Relaxed structures from a DFT study of gaseous MoO2(OEt); name: ethoxodioxomolybdenum

They can include metastable forms and fragments. An ion may have rearranged or come apart. Learned potentials proposed many of the starting structures.

The neutral form of MoO2(OEt) (2 C, 5 H, 1 Mo and 3 O atoms, doublet), relaxed in ωB97X-D3(BJ):
11
pbc="F F F"
Mo 1.407 -1.398 0.912
O 1.461 -2.953 1.547
O 2.387 -1.201 -0.44
C -0.309 1.057 -0.85
C -1.045 0.383 0.291
O -0.2 -0.481 1.039
H 0.091 0.317 -1.547
H -0.989 1.716 -1.396
H 0.523 1.658 -0.473
H -1.883 -0.216 -0.078
H -1.443 1.12 0.995

The cation of MoO2(OEt) (2 C, 5 H, 1 Mo and 3 O atoms, charge +1, singlet), relaxed in ωB97X-D3(BJ):
11
pbc="F F F"
Mo 1.153 -0.56 1.919
O 1.324 -2.197 2.028
O 2.422 -0.028 1.01
C -0.154 0.586 -1.209
C -1.11 0.137 -0.134
O -0.381 -0.18 1.098
H 0.555 -0.204 -1.468
H -0.732 0.823 -2.105
H 0.392 1.484 -0.913
H -1.651 -0.775 -0.388
H -1.817 0.914 0.161

The anion of MoO2(OEt) (2 C, 5 H, 1 Mo and 3 O atoms, charge -1, singlet), relaxed in ωB97X-D3(BJ):
11
pbc="F F F"
Mo 1.567 -1.375 0.459
O 2.311 -2.613 1.384
O 2.421 -0.79 -0.913
C -0.567 0.972 -0.763
C -1.043 0.27 0.502
O -0.146 -0.691 0.968
H -0.41 0.245 -1.564
H -1.302 1.716 -1.092
H 0.391 1.468 -0.585
H -2.013 -0.215 0.31
H -1.208 1.014 1.295
